Relaxed structures from a DFT study of these cases:
- Sn on Ga's site with added H near the interface of amorphous HfO2 on amorphous InGa3Zn2O8
- Sn on Ga's site near the interface of amorphous HfO2 on amorphous InGa3Zn2O8

They can include metastable forms and reference structures, such as a clean host or a free molecule. Learned potentials proposed many of the starting structures, and made any amorphous part.

A periodic cell (Ga29Hf40In10O160SnZn20, charge +1), relaxed in r2SCAN:
260
Lattice="11 0 0 0 11 0 0 0 25.96" pbc="T T T"
O 6.265 8.398 0.009
Ga 0.858 4.843 0.189
O 0.624 1.329 0.376
Ga 1.799 9.355 0.543
O 4.51 5.733 0.733
O 4.266 10.979 0.659
O 0.487 8.083 0.848
O 3.429 8.446 0.908
Zn 4.765 1.877 0.973
O 10.266 5.83 0.95
In 9.739 2.425 1.086
O 7.696 9.952 1.319
Zn 7.281 0.84 1.707
O 1.821 5.505 1.678
O 7.172 5.845 1.703
Zn 7.069 7.955 1.771
In 9.788 9.792 1.816
O 1.047 10.366 1.938
Ga 1.405 1.286 2.121
O 6.213 2.603 2.132
Zn 5.701 4.557 2.059
Ga 4.493 9.755 2.081
O 3.157 2.017 2.171
Ga 0.502 6.772 2.272
O 9.011 7.765 2.33
O 0.593 3.027 2.38
O 9.341 0.842 2.459
O 8.899 3.709 2.546
Ga 8.89 5.596 2.514
In 3.462 6.745 2.453
Zn 2.622 3.828 2.693
O 5.222 8.057 2.848
O 5.769 0.037 2.969
O 1.71 7.843 3.164
O 4.239 4.868 3.37
O 3.353 10.148 3.484
Zn 7.545 2.856 3.601
O 10.583 5.793 3.562
Zn 4.062 0.998 3.683
Ga 1.514 9.655 3.719
Ga 0.16 4.064 3.88
O 10.301 9.619 3.99
O 1.171 0.742 4.059
O 8.168 6.019 4.284
In 10.077 0.786 4.479
In 9.042 7.926 4.474
Ga 6.738 10.616 4.451
O 1.892 4.249 4.574
Ga 5.438 7.843 4.697
O 7.085 8.852 4.697
O 8.013 0.933 4.927
O 3.471 6.861 4.858
O 10.234 2.946 5.016
O 6.619 3.508 5.107
Ga 3.474 5.01 5.157
O 3.686 1.954 5.25
Ga 7.206 5.153 5.536
O 1.625 9.316 5.588
O 5.877 6.39 5.703
O 5.855 0.209 5.961
In 1.905 1.232 5.994
Ga 2.743 7.993 6.085
Zn 5.072 2.855 6.157
O 4.559 8.652 6.337
O 9.712 7.883 6.447
O 10.792 0.322 6.533
Zn 10.975 9.325 6.593
Ga 7.438 1.075 6.742
Ga 10.446 3.357 6.784
O 4.078 4.477 6.844
Ga 4.725 10.345 7.087
O 1.064 2.631 7.308
O 10.518 5.11 7.264
O 7.912 5.166 7.273
O 3.028 0.007 7.389
Zn 5.656 7.2 7.393
O 6.303 2.281 7.576
O 9.083 2.29 7.556
Ga 9.113 6.57 7.582
O 2.033 7.364 7.665
O 8.287 10.726 7.779
Ga 9.904 0.604 8.186
Zn 0.948 5.801 8.213
O 7.377 7.618 8.251
O 0.376 9.818 8.606
O 5.743 10.364 8.611
In 7.698 3.562 8.658
Ga 4.243 4.604 8.762
O 4.56 6.588 8.866
Ga 7.413 9.398 8.855
Ga 2.185 10.302 8.871
Zn 1.795 2.59 9.01
Zn 5.479 1.448 9.176
O 3.785 2.818 9.18
O 10.182 6.864 9.17
Ga 2.87 7.329 9.369
O 3.444 9.12 9.541
O 6.033 4.572 9.608
O 2.348 5.435 9.588
Ga 10.65 8.646 9.858
O 1.992 0.728 9.981
O 9.889 0.971 10.021
O 7.18 2.002 10.069
O 8.927 9.3 10.121
In 6.341 6.61 10.179
O 8.874 4.14 10.447
O 1.294 7.858 10.492
O 6.408 8.816 10.518
O 1.04 3.095 10.708
Ga 9.566 5.85 10.664
Ga 4.82 9.826 10.681
O 4.887 0.646 10.832
Ga 8.299 0.895 11.02
Zn 0.483 0.514 11.107
In 3.362 1.946 11.228
O 8.166 6.841 11.186
Ga 1.798 4.7 11.356
Zn 7.149 3.442 11.499
O 3.502 3.995 11.693
O 0.022 5.387 11.681
Ga 7.951 8.765 11.709
O 5.061 6.663 11.83
O 0.064 9.679 11.874
In 10.201 3.148 12.014
O 7.761 10.633 12.243
O 4.326 9.267 12.364
O 8.287 2.091 12.498
Ga 4.679 5.065 12.529
Sn 1.181 8.101 12.484
O 10.936 1.312 12.793
O 2.794 0.93 12.946
O 6.201 4.129 12.933
O 2.174 6.354 12.877
Zn 5.637 8.029 13.17
O 1.269 3.718 13.289
O 10.559 7.388 13.43
O 7.547 8.184 13.393
Zn 10.302 10.507 13.469
Zn 3.548 10.265 13.716
O 9.689 4.212 13.793
Hf 0.258 5.482 13.893
Hf 7.387 0.817 14.105
Hf 1.51 1.925 14.107
O 2.11 8.649 14.189
O 4.324 5.258 14.394
Zn 8.824 7.332 14.569
O 5.694 2.041 14.687
Hf 3.205 6.918 14.809
O 8.903 10.687 14.776
Hf 5.805 4.04 15.018
O 4.914 7.979 14.975
O 0.565 10.897 15.046
O 8.409 2.145 15.343
O 6.088 10.627 15.25
O 1.663 5.637 15.394
O 2.945 2.424 15.504
O 7.389 5.084 15.554
O 10.082 5.937 15.61
O 3.305 10.591 15.583
O 0.258 2.329 15.69
Hf 9.18 4.051 15.838
Hf 9.922 0.881 16.121
Hf 4.579 1.042 16.126
O 7.921 7.859 16.199
Hf 1.509 9.51 16.213
Hf 6.164 8.893 16.45
O 2.665 7.689 16.645
O 10.976 8.113 16.697
O 5.426 3.952 16.989
O 10.962 4.154 17.112
Hf 0.692 6.228 17.11
Hf 1.802 3.032 17.154
O 5.454 7.201 17.533
O 10.224 10.398 17.48
O 5.936 1.225 17.604
O 8.438 4.295 17.712
Hf 9.14 8.518 17.749
Hf 6.861 5.671 17.783
O 9.486 1.845 17.886
O 3.492 1.93 17.897
O 7.535 9.774 17.861
O 2.181 10.101 17.927
O 2.194 4.854 18.03
O 4.977 9.715 17.974
O 1.029 1.775 18.509
Hf 3.674 8.111 18.465
O 8.236 6.88 18.693
Hf 5.284 2.88 18.789
Hf 10.038 3.665 18.93
O 10.742 5.796 18.924
O 1.641 7.539 19.007
Hf 6.408 10.967 19.224
Hf 10.071 0.423 19.253
Hf 2.679 0.533 19.329
O 6.061 4.815 19.385
O 10.128 8.482 19.547
O 3.828 6.491 19.691
O 6.918 2.123 19.785
Hf 1.771 5.643 19.942
O 4.631 0.954 19.988
O 3.25 9.448 20.115
O 8.36 10.824 20.124
O 0.775 10.822 20.19
O 0.723 3.907 20.312
O 8.839 4.55 20.275
O 4.205 3.462 20.431
O 9.861 2.091 20.453
Hf 9.455 6.525 20.462
Hf 0.963 8.8 20.54
O 6.139 9.769 20.934
O 2.363 1.641 21.122
Hf 4.739 5.343 21.179
Hf 7.604 3.263 21.295
O 0.399 6.809 21.282
O 8.049 7.706 21.325
Hf 0.55 2.296 21.54
O 2.652 5.596 21.755
Hf 8.096 9.649 21.816
Hf 4.37 9.06 21.873
O 10.272 9.484 21.94
Hf 4.211 2.027 22.001
O 6.635 4.914 21.97
O 5.292 7.194 22.022
O 2.278 8.448 22.162
O 6.227 2.145 22.502
O 9.13 5.734 22.486
O 4.223 10.979 22.521
O 8.709 2.81 22.93
O 4.241 3.981 22.9
Hf 7.228 6.691 22.953
O 0.477 3.487 23.125
Hf 1.623 6.77 23.088
O 0.427 0.941 23.227
O 7.176 8.725 23.487
O 8.664 10.772 23.496
Hf 10.662 10.158 23.753
Hf 9.657 4.377 23.864
O 3.165 1.726 24.02
O 0.322 8.207 23.978
O 4.264 8.93 24.018
Hf 7.103 2.201 24.407
O 3.091 6.358 24.413
O 0.3 5.792 24.517
O 5.783 5.965 24.463
Hf 3.915 10.868 24.556
O 6.062 0.317 24.695
Hf 1.266 2.181 24.666
O 8.447 6.62 24.747
Hf 4.135 4.479 24.788
O 1.905 10.298 24.946
O 8.02 3.943 25.038
Hf 7.488 9.958 25.15
O 5.421 3.004 25.402
Hf 10.177 7.356 25.399
Hf 4.621 7.457 25.354
O 10.665 3.493 25.522
O 2.322 3.823 25.478
O 9.593 9.421 25.505
Zn 7.193 5.488 25.802
O 8.205 1.288 25.886

A periodic cell (Ga29Hf40In10O160SnZn20, charge +1), relaxed in r2SCAN:
260
Lattice="11 0 0 0 11 0 0 0 25.96" pbc="T T T"
O 6.292 8.387 -0.002
Ga 0.854 4.857 0.205
O 0.605 1.337 0.364
Ga 1.798 9.359 0.548
O 4.504 5.745 0.732
O 4.268 10.991 0.661
O 0.536 8.043 0.821
O 3.434 8.46 0.913
Zn 4.749 1.895 0.978
O 10.255 5.839 0.962
In 9.712 2.445 1.083
O 7.669 9.97 1.328
Zn 7.26 0.859 1.722
O 1.813 5.513 1.699
O 7.167 5.866 1.705
Zn 7.062 7.974 1.78
In 9.757 9.827 1.833
O 1.007 10.369 1.931
Ga 1.375 1.3 2.112
O 6.204 2.615 2.14
Zn 5.697 4.572 2.061
Ga 4.479 9.772 2.092
O 3.131 2.022 2.159
Ga 0.489 6.785 2.285
O 9.016 7.791 2.334
O 0.569 3.043 2.378
O 9.315 0.872 2.473
Ga 8.879 5.609 2.525
In 3.451 6.756 2.457
O 8.88 3.724 2.555
Zn 2.606 3.83 2.696
O 5.216 8.076 2.844
O 5.744 0.055 2.984
O 1.683 7.868 3.181
O 4.229 4.853 3.361
O 3.319 10.171 3.477
Zn 7.524 2.884 3.621
O 10.567 5.804 3.573
Zn 4.039 1.017 3.682
Ga 1.477 9.688 3.722
Ga 0.137 4.072 3.884
O 10.27 9.65 4.004
O 1.143 0.772 4.053
O 8.144 6.041 4.291
In 10.047 0.806 4.501
In 9.019 7.947 4.483
Ga 6.699 10.64 4.478
O 1.87 4.253 4.581
Ga 5.429 7.861 4.693
O 7.065 8.877 4.699
O 3.478 6.854 4.801
O 7.981 0.949 4.951
O 10.205 2.965 5.028
O 6.622 3.535 5.139
Ga 3.471 5 5.147
O 3.676 2.029 5.215
Ga 7.197 5.187 5.568
O 1.583 9.338 5.586
O 5.862 6.421 5.716
O 5.809 0.224 5.986
In 1.882 1.349 5.969
Ga 2.699 7.991 5.99
Zn 5.067 2.869 6.179
O 4.502 8.673 6.302
O 9.658 7.919 6.462
O 10.777 0.374 6.553
Zn 10.936 9.355 6.603
Ga 7.413 1.083 6.766
Ga 10.379 3.367 6.804
O 4.058 4.492 6.846
Ga 4.643 10.353 7.094
O 1.048 2.733 7.302
O 10.437 5.128 7.287
O 7.864 5.216 7.32
O 2.969 0.11 7.367
Zn 5.591 7.232 7.395
O 1.988 7.266 7.517
O 6.283 2.287 7.602
O 9.051 2.302 7.603
Ga 9.086 6.615 7.624
O 8.266 10.741 7.798
Zn 0.987 5.677 8.091
Ga 9.89 0.594 8.232
O 7.291 7.658 8.301
O 0.278 9.86 8.616
O 5.711 10.363 8.596
In 7.648 3.583 8.69
Ga 4.172 4.588 8.778
Ga 2.083 10.39 8.828
O 4.512 6.621 8.877
Ga 7.356 9.434 8.873
Zn 1.728 2.583 9.028
O 3.755 2.761 9.14
Zn 5.481 1.39 9.19
O 10.09 6.964 9.213
Ga 2.794 7.343 9.211
O 3.396 9.157 9.26
O 2.343 5.379 9.477
O 5.961 4.589 9.607
O 1.906 0.747 10.034
Ga 10.627 8.717 9.975
O 9.87 0.989 10.075
O 7.145 1.99 10.105
In 6.281 6.627 10.162
O 8.813 9.37 10.167
O 1.351 7.819 10.361
O 8.82 4.189 10.475
O 6.231 8.817 10.632
Ga 4.603 9.76 10.608
O 0.951 3.19 10.668
Ga 9.514 5.91 10.665
O 4.843 0.551 10.835
Ga 8.271 0.85 11.037
In 3.386 1.948 11.161
O 8.081 6.87 11.216
Zn 0.417 0.498 11.269
Ga 1.763 4.757 11.305
Zn 7.149 3.413 11.535
O 3.495 4.04 11.547
O 0.011 5.52 11.648
Ga 7.854 8.783 11.724
O 0.107 9.623 11.727
O 5.094 6.693 11.913
In 10.195 3.16 11.983
O 3.466 9.287 12.065
Sn 1.617 8.3 12.307
O 7.616 10.63 12.274
O 8.33 2.065 12.495
Ga 4.598 5.064 12.506
O 2.286 6.443 12.828
O 0.125 1.488 12.874
O 6.121 4.113 12.895
O 3.006 1.131 13.021
O 1.397 3.975 13.24
Zn 5.865 7.676 13.336
O 10.831 7.678 13.387
O 7.698 8.158 13.476
O 9.782 4.286 13.737
Zn 3.468 10.323 13.695
Hf 0.273 5.706 13.793
Zn 10.245 9.486 13.834
Hf 1.665 2.202 14.014
Hf 7.458 0.773 14.099
O 2.206 8.651 14.278
O 4.335 5.284 14.378
O 5.83 2.061 14.708
Zn 8.459 6.906 14.731
Hf 3.223 6.938 14.82
O 8.9 10.585 14.771
O 4.969 8.019 14.946
Hf 5.792 4.044 14.994
O 0.43 10.562 15.036
O 8.595 2.119 15.265
O 7.439 5.123 15.316
O 1.642 5.724 15.334
O 6.088 10.636 15.256
O 3.155 2.627 15.499
O 10.063 6.005 15.529
O 3.3 10.691 15.57
O 0.58 2.091 15.723
Hf 9.219 4.045 15.752
Hf 10.034 0.794 16.025
Hf 4.629 1.095 16.104
Hf 1.589 9.463 16.216
O 7.832 7.769 16.332
Hf 6.154 8.946 16.516
O 2.705 7.662 16.686
O 10.989 8.116 16.751
O 5.553 4.017 16.993
O 10.982 4.128 16.966
Hf 1.883 3.022 17.15
Hf 0.696 6.227 17.076
O 10.157 10.406 17.506
O 5.966 1.248 17.61
O 8.447 4.376 17.591
O 5.417 7.229 17.553
O 9.582 1.885 17.805
Hf 6.854 5.739 17.828
Hf 9.155 8.524 17.784
O 3.537 1.937 17.892
O 7.531 9.782 17.878
O 2.219 10.117 17.94
O 2.18 4.875 18.005
O 4.978 9.742 18.018
Hf 3.669 8.128 18.509
O 1.085 1.815 18.558
Hf 5.323 2.91 18.791
O 8.22 6.906 18.766
Hf 10.048 3.695 18.857
O 10.732 5.792 18.862
O 1.645 7.565 19.035
Hf 10.086 0.489 19.225
Hf 6.425 10.993 19.248
Hf 2.691 0.551 19.338
O 6.059 4.866 19.401
O 10.129 8.466 19.568
O 3.821 6.491 19.707
O 6.943 2.156 19.786
Hf 1.775 5.668 19.938
O 4.651 0.978 20.002
O 3.257 9.471 20.149
O 8.389 10.848 20.124
O 8.815 4.555 20.186
O 0.77 10.838 20.175
O 0.704 3.944 20.292
O 9.845 2.149 20.434
O 4.222 3.476 20.421
Hf 9.462 6.514 20.459
Hf 0.955 8.824 20.563
O 6.163 9.788 20.954
O 2.364 1.668 21.139
Hf 4.74 5.347 21.197
Hf 7.654 3.279 21.305
O 0.405 6.805 21.276
O 8.088 7.716 21.351
Hf 0.548 2.34 21.527
O 2.648 5.593 21.757
Hf 8.125 9.663 21.822
Hf 4.38 9.077 21.891
Hf 4.223 2.04 21.999
O 6.644 4.916 21.972
O 5.307 7.205 22.022
O 10.298 9.505 21.951
O 2.282 8.449 22.177
O 9.129 5.682 22.434
O 6.243 2.158 22.494
O 4.224 10.995 22.528
O 4.248 3.99 22.901
Hf 7.239 6.693 22.944
O 8.716 2.821 22.96
O 0.471 3.513 23.124
Hf 1.622 6.769 23.091
O 0.428 0.962 23.219
O 7.211 8.725 23.5
O 8.682 10.78 23.507
Hf 10.679 10.177 23.77
Hf 9.64 4.411 23.898
O 3.162 1.741 24.032
O 0.308 8.211 23.974
O 4.274 8.946 24.027
Hf 7.099 2.205 24.409
O 3.103 6.371 24.405
O 0.306 5.804 24.529
O 5.791 5.972 24.465
Hf 3.909 10.886 24.563
O 6.057 0.324 24.687
Hf 1.257 2.204 24.66
O 8.493 6.538 24.706
Hf 4.132 4.489 24.793
O 1.897 10.3 24.947
O 8.019 3.925 25.082
Hf 7.489 9.976 25.157
O 5.415 3.011 25.405
Hf 10.18 7.37 25.409
Hf 4.63 7.467 25.359
O 10.665 3.508 25.53
O 2.319 3.842 25.483
O 9.595 9.423 25.53
Zn 7.19 5.492 25.806
O 8.194 1.275 25.888

A periodic cell (Ga29Hf40In10O160SnZn20, charge +1), relaxed in HSE06:
260
Lattice="11 0 0 0 11 0 0 0 25.96" pbc="T T T"
O 6.282 8.395 0.005
Ga 0.849 4.865 0.187
O 0.603 1.339 0.375
Ga 1.788 9.355 0.555
O 4.496 5.755 0.733
O 4.267 10.988 0.66
O 0.515 8.054 0.831
O 3.427 8.462 0.912
Zn 4.74 1.894 0.977
O 10.252 5.85 0.955
In 9.721 2.44 1.089
O 7.686 9.968 1.316
Zn 7.266 0.855 1.704
O 1.804 5.506 1.686
O 7.164 5.851 1.707
Zn 7.053 7.963 1.778
In 9.751 9.814 1.841
O 1 10.363 1.942
Ga 1.37 1.286 2.12
O 6.197 2.61 2.144
Zn 5.683 4.572 2.064
Ga 4.468 9.767 2.088
O 3.12 2.014 2.163
Ga 0.488 6.773 2.276
O 8.997 7.784 2.349
O 0.565 3.02 2.392
In 3.444 6.747 2.447
O 9.321 0.864 2.473
Ga 8.877 5.611 2.526
O 8.89 3.725 2.551
Zn 2.584 3.824 2.693
O 5.191 8.066 2.855
O 5.742 0.04 2.968
O 1.696 7.854 3.156
O 4.204 4.858 3.357
O 3.314 10.171 3.474
Zn 7.524 2.891 3.61
O 10.569 5.791 3.558
Zn 4.04 1.015 3.676
Ga 1.486 9.667 3.718
Ga 0.12 4.059 3.879
O 10.241 9.637 4
O 1.133 0.748 4.068
O 8.155 6.033 4.301
In 10.04 0.785 4.496
In 8.992 7.946 4.487
Ga 6.699 10.627 4.453
O 1.854 4.237 4.582
Ga 5.412 7.848 4.698
O 7.045 8.866 4.688
O 3.458 6.835 4.823
O 7.979 0.922 4.95
O 10.209 2.941 5.026
O 6.62 3.541 5.128
Ga 3.445 4.989 5.143
O 3.675 2.019 5.219
Ga 7.192 5.187 5.568
O 1.552 9.279 5.569
O 5.861 6.42 5.722
O 5.791 0.216 5.946
In 1.883 1.345 5.949
Ga 2.688 7.968 6.011
Zn 5.07 2.874 6.172
O 4.49 8.653 6.301
O 9.63 7.901 6.463
O 10.744 0.345 6.55
Zn 10.917 9.338 6.598
Ga 7.374 1.057 6.748
Ga 10.38 3.352 6.795
O 4.05 4.487 6.843
Ga 4.644 10.341 7.058
O 2.956 0.057 7.312
O 1.035 2.684 7.295
O 10.437 5.109 7.266
O 7.861 5.2 7.317
Zn 5.567 7.21 7.411
O 6.279 2.271 7.599
O 9.039 2.312 7.596
Ga 9.081 6.586 7.618
O 1.984 7.266 7.552
O 8.229 10.736 7.794
Zn 0.947 5.706 8.112
Ga 9.838 0.611 8.186
O 7.261 7.647 8.31
O 0.304 9.815 8.615
O 5.7 10.37 8.555
In 7.635 3.575 8.688
Ga 4.198 4.588 8.772
Ga 2.101 10.337 8.781
O 4.488 6.597 8.91
Ga 7.327 9.42 8.87
Zn 1.795 2.562 8.989
Zn 5.486 1.355 9.202
O 3.784 2.774 9.172
O 10.092 6.912 9.207
Ga 2.768 7.319 9.254
O 3.387 9.116 9.29
O 2.313 5.352 9.494
O 5.977 4.61 9.591
Ga 10.616 8.681 9.94
O 1.991 0.725 9.952
O 9.837 0.967 10.021
O 7.113 2.027 10.123
O 8.83 9.335 10.143
In 6.28 6.633 10.186
O 1.297 7.797 10.408
O 8.82 4.173 10.477
O 6.228 8.835 10.617
O 0.969 3.068 10.671
Ga 9.515 5.887 10.689
Ga 4.557 9.716 10.667
O 4.831 0.507 10.848
Ga 8.263 0.92 11.03
Zn 0.461 0.565 11.068
In 3.403 1.92 11.187
O 8.088 6.869 11.194
Ga 1.757 4.663 11.265
Zn 7.18 3.479 11.561
O 3.484 4.004 11.592
O 0.022 5.398 11.638
Ga 7.857 8.832 11.7
O 0.149 9.678 11.763
In 10.222 3.163 12.029
O 5.168 6.644 11.975
O 3.404 9.205 12.074
O 7.661 10.691 12.256
Sn 1.532 8.241 12.364
O 8.359 2.111 12.498
Ga 4.589 5.037 12.546
O 0.052 1.338 12.813
O 6.109 4.079 12.946
O 2.277 6.403 12.864
O 2.948 1.037 12.99
O 1.347 3.8 13.236
Zn 6.061 7.49 13.441
O 10.793 7.519 13.361
O 7.763 8.24 13.416
Zn 10.477 10.473 13.456
Zn 3.474 10.245 13.688
O 9.775 4.274 13.761
Hf 0.34 5.601 13.816
Hf 7.47 0.817 14.124
Hf 1.624 2.042 14.071
O 2.128 8.629 14.3
O 4.331 5.267 14.412
Zn 9.145 7.576 14.599
O 5.796 2.033 14.732
O 9.018 10.719 14.728
Hf 3.242 6.951 14.828
O 5.001 7.998 14.921
Hf 5.771 4.019 15.048
O 0.624 10.843 15.057
O 8.553 2.178 15.319
O 6.184 10.633 15.279
O 1.701 5.674 15.364
O 3.08 2.499 15.494
O 7.357 5.086 15.514
O 10.138 6.003 15.55
O 3.392 10.59 15.563
O 0.461 2.262 15.717
Hf 9.174 4.146 15.762
Hf 10.024 0.898 16.105
Hf 4.639 1.036 16.131
O 8.019 7.954 16.16
Hf 1.565 9.487 16.221
Hf 6.231 8.91 16.48
O 2.736 7.683 16.678
O 0.021 8.119 16.716
O 5.462 3.96 17.033
O 10.974 4.157 17.039
Hf 1.866 3.03 17.149
Hf 0.713 6.207 17.08
O 5.516 7.196 17.509
O 10.229 10.411 17.485
O 5.967 1.215 17.634
O 8.471 4.319 17.663
Hf 6.866 5.64 17.82
Hf 9.177 8.53 17.771
O 3.53 1.92 17.888
O 9.551 1.852 17.876
O 7.56 9.759 17.908
O 2.265 10.107 17.924
O 2.193 4.868 18.012
O 5.03 9.698 18.005
O 1.083 1.796 18.519
Hf 3.71 8.118 18.489
O 8.254 6.882 18.68
Hf 5.303 2.86 18.819
Hf 10.067 3.676 18.887
O 10.768 5.799 18.899
O 1.679 7.559 19.034
Hf 10.092 0.442 19.254
Hf 2.692 0.541 19.331
Hf 6.43 10.961 19.254
O 6.098 4.786 19.425
O 10.151 8.47 19.569
O 3.856 6.468 19.676
O 6.935 2.115 19.813
Hf 1.786 5.661 19.933
O 4.642 0.964 19.999
O 3.285 9.446 20.135
O 8.391 10.827 20.137
O 8.853 4.543 20.233
O 0.8 10.811 20.159
O 0.734 3.928 20.302
O 9.898 2.106 20.442
O 4.214 3.466 20.441
Hf 9.47 6.519 20.446
Hf 0.979 8.805 20.555
O 6.169 9.788 20.971
O 2.366 1.65 21.135
Hf 4.736 5.345 21.198
Hf 7.61 3.298 21.296
O 0.413 6.808 21.28
O 8.081 7.712 21.33
Hf 0.564 2.337 21.544
O 2.662 5.618 21.75
Hf 8.133 9.653 21.828
Hf 4.388 9.077 21.89
Hf 4.213 2.035 22.012
O 6.63 4.93 21.987
O 5.305 7.207 22.017
O 10.303 9.512 21.952
O 2.288 8.455 22.174
O 9.128 5.713 22.448
O 6.226 2.174 22.51
O 4.224 10.994 22.537
O 8.695 2.84 22.936
O 4.23 3.989 22.906
Hf 7.239 6.7 22.941
O 0.465 3.509 23.139
Hf 1.625 6.782 23.088
O 0.432 0.964 23.234
O 7.216 8.723 23.497
O 8.687 10.769 23.514
Hf 10.683 10.176 23.77
Hf 9.639 4.408 23.882
O 3.153 1.733 24.038
O 0.319 8.216 23.978
O 4.275 8.947 24.027
Hf 7.09 2.22 24.411
O 3.099 6.375 24.41
O 0.303 5.808 24.522
O 5.784 5.981 24.468
Hf 3.908 10.881 24.567
O 6.066 0.328 24.698
Hf 1.254 2.208 24.674
O 8.486 6.562 24.713
Hf 4.127 4.5 24.789
O 1.901 10.298 24.962
O 8.016 3.939 25.058
Hf 7.494 9.971 25.152
O 5.407 3.023 25.41
Hf 10.18 7.371 25.402
Hf 4.626 7.471 25.359
O 10.658 3.512 25.537
O 2.315 3.845 25.479
O 9.599 9.42 25.526
Zn 7.197 5.501 25.801
O 8.198 1.305 25.893
